Relaxed surfaces of TiHf3Ge4Ni2Pd2 (Cmm2)

Miller indices refer to the conventional cell with roughly a = 8.3 Å, b = 8.3 Å, c = 6.0 Å. A slab's termination, or an adsorbate's site, needn't be the most stable one. Unless it was free, the lattice is the bulk crystal's, which may come from another functional.

A (001) slab (16 Ge, 12 Hf, 8 Ni, 8 Pd and 4 Ti atoms), relaxed in r2SCAN with the first 20 atoms held:
48
Lattice="8.3098 0 0 0 8.3396 0 0 0 26.9738" pbc="T T F"
Ge 0 0 11.876
Ge 4.155 0 11.921
Hf 2.077 2.085 11.874
Hf 6.232 2.085 11.874
Ge 0 4.17 11.921
Ge 4.155 4.17 11.876
Hf 2.077 6.255 11.874
Hf 6.232 6.255 11.874
Pd 2.03 0 13.487
Pd 6.28 0 13.487
Pd 2.125 4.17 13.487
Pd 6.185 4.17 13.487
Hf 4.155 0 15.045
Ge 2.077 2.085 15.006
Ge 6.232 2.085 15.006
Hf 0 4.17 15.045
Ge 2.077 6.255 15.006
Ge 6.232 6.255 15.006
Ti 0 0 15.054
Ti 4.155 4.17 15.054
Pd 1.961 0 7.665
Pd 6.349 0 7.665
Ge 2.084 2.2 8.974
Ge 6.226 2.2 8.974
Hf 0 4.17 9.018
Ge 2.084 6.14 8.974
Ge 6.226 6.14 8.974
Hf 4.155 0 9.093
Ti 4.155 4.17 9.1
Ti 0 0 9.195
Ni 0 2.087 10.462
Ni 4.155 2.124 10.454
Ni 4.155 6.215 10.454
Ni 0 6.252 10.462
Ni 0 2.047 16.402
Ni 4.155 2.151 16.399
Ni 4.155 6.189 16.399
Ni 0 6.292 16.402
Hf 2.079 1.882 17.829
Hf 6.231 1.882 17.829
Hf 2.079 6.457 17.829
Hf 6.231 6.457 17.829
Ge 0 0 17.879
Ge 4.155 0 17.898
Ge 0 4.17 17.902
Ge 4.155 4.17 17.873
Pd 2.084 4.17 19.244
Pd 6.226 4.17 19.244

A (100) slab (12 Ge, 9 Hf, 6 Ni, 6 Pd and 3 Ti atoms), relaxed in r2SCAN:
36
Lattice="5.9869 0 0 0 8.3396 0 0 0 27.4647" pbc="T T F"
Ge 4.751 6.241 7.528
Pd 3.143 4.225 7.651
Hf 1.613 6.353 7.881
Ge 1.385 4.077 9.53
Hf 4.441 8.219 9.471
Ge 1.393 0.079 9.554
Ni 5.918 2.1 9.617
Ti 4.605 4.248 9.65
Ni 5.974 6.213 9.703
Hf 1.361 2.074 11.626
Ge 4.487 2.069 11.595
Pd 2.994 4.163 11.617
Pd 3.009 -0.001 11.695
Hf 1.419 6.247 11.708
Ge 4.523 6.264 11.687
Ge 1.385 0.015 13.732
Ti 4.56 0.004 13.732
Ni 5.912 2.03 13.732
Ge 1.415 4.139 13.732
Hf 4.554 4.156 13.732
Ni 5.919 6.297 13.732
Pd 3.009 -0.001 15.77
Hf 1.361 2.074 15.839
Pd 2.994 4.163 15.848
Hf 1.419 6.247 15.756
Ge 4.523 6.264 15.777
Ge 4.487 2.069 15.87
Ni 5.918 2.1 17.847
Ti 4.605 4.248 17.815
Ni 5.974 6.213 17.761
Ge 1.393 0.079 17.91
Ge 1.385 4.077 17.935
Hf 4.441 8.219 17.994
Hf 1.613 6.353 19.584
Pd 3.143 4.225 19.814
Ge 4.751 6.241 19.937

A (001) slab (8 Ge, 6 Hf, 4 Ni, 4 Pd and 2 Ti atoms), relaxed in r2SCAN with the first 12 atoms held:
24
Lattice="5.8865 0 0 -0.0211 5.8864 0 0 0 25.4075" pbc="T T F"
Ni 4.439 1.442 10.432
Ni 1.426 4.444 10.432
Ge 0 0 11.876
Hf 2.943 0 11.874
Hf -0.011 2.943 11.874
Ge 2.933 2.943 11.921
Pd 1.433 1.438 13.487
Pd 4.433 4.449 13.487
Ge 2.943 0 15.006
Ge -0.011 2.943 15.006
Hf 2.933 2.943 15.045
Ti 0 0 15.054
Pd 1.395 1.4 7.589
Pd 4.47 4.486 7.589
Ge 2.943 0 8.973
Ge -0.011 2.943 8.973
Hf 2.933 2.943 9.058
Ti 0 0 9.151
Ni 4.448 1.433 16.392
Ni 1.417 4.453 16.392
Hf 2.943 0 17.835
Hf -0.011 2.943 17.835
Ge 0 0 17.893
Ge 2.933 2.943 17.906

A (110) slab (16 Ge, 12 Hf, 8 Ni, 8 Pd and 4 Ti atoms), relaxed in r2SCAN with the first 20 atoms held:
48
Lattice="5.8865 0 0 0 11.9738 0 0 0 26.7772" pbc="T T F"
Hf 5.876 1.412 11.885
Ge 2.933 1.459 11.885
Ge 5.876 4.544 11.885
Hf 2.933 4.583 11.885
Ge 2.933 7.445 11.885
Hf 5.876 7.399 11.885
Ge 5.876 10.531 11.885
Hf 2.933 10.569 11.885
Pd 4.433 3.025 13.391
Ni 1.426 5.957 13.386
Pd 4.433 9.012 13.391
Ni 1.426 11.943 13.386
Hf 2.922 1.412 14.829
Ge 5.865 1.414 14.829
Ge 2.922 4.544 14.829
Ti 5.865 4.592 14.829
Hf 2.922 7.399 14.829
Ge 5.865 7.401 14.829
Ge 2.922 10.531 14.829
Ti 5.865 10.579 14.829
Pd 4.527 8.949 7.698
Ni 1.429 0.005 7.812
Ge 5.836 1.527 8.843
Ge 3.034 4.494 8.894
Ge 0.011 7.244 8.895
Hf 2.887 7.229 8.949
Ge 2.989 10.567 8.856
Hf 3.093 1.558 8.954
Ti 5.757 4.557 9.041
Ti 5.856 10.683 9.074
Ni 4.41 0.013 10.437
Pd 1.43 3.027 10.392
Pd 1.456 8.992 10.366
Ni 4.425 5.956 10.463
Ni 4.437 5.957 16.228
Pd 1.411 9.026 16.234
Ni 4.425 11.912 16.21
Pd 1.399 3.031 16.274
Hf 0.081 1.22 17.727
Hf 2.942 4.617 17.713
Hf 5.673 7.571 17.733
Hf 2.973 10.532 17.733
Ge 2.932 1.337 17.796
Ge 2.926 7.546 17.848
Ge 5.8 10.471 17.813
Ge 5.85 4.605 17.87
Ni 1.417 6.118 18.955
Pd 4.42 2.905 19.092

A (021) slab (12 Ge, 9 Hf, 6 Ni, 6 Pd and 3 Ti atoms), relaxed in r2SCAN with the first 12 atoms held:
36
Lattice="8.3098 0 0 -4.1549 7.2959 0 0 0 23.6593" pbc="T T F"
Ge 0 1.161 10.922
Ge 4.155 1.197 10.947
Ge -2.077 4.92 10.999
Ge 2.077 4.92 10.999
Pd 2.03 2.482 11.842
Pd 6.28 2.482 11.842
Ni 0 6.056 11.841
Ni 4.155 6.103 11.773
Hf -2.077 7.263 12.631
Hf 2.077 7.263 12.631
Ti 0 3.768 12.738
Hf 4.155 3.76 12.732
Ge 2.054 0.045 7.859
Ge 6.256 0.045 7.859
Ge 0 3.579 7.858
Ge 4.155 3.575 7.869
Ni 0 1.149 8.442
Ni 4.155 1.195 8.442
Pd -2.117 4.898 8.361
Pd 2.117 4.898 8.361
Hf 2.072 2.386 9.206
Hf 6.238 2.386 9.206
Ti 4.155 6.148 9.241
Hf 0 6.136 9.275
Ge 2.062 2.534 14.4
Ge 6.248 2.534 14.4
Ge 0 6.079 14.351
Ge 4.155 6.105 14.372
Ni 0 3.72 15.187
Pd 2.101 0.096 15.341
Pd 6.209 0.096 15.341
Ni 4.155 3.687 15.273
Ti 4.155 1.41 15.882
Hf -2.072 4.856 15.994
Hf 2.072 4.856 15.994
Hf 0 1.418 16.084
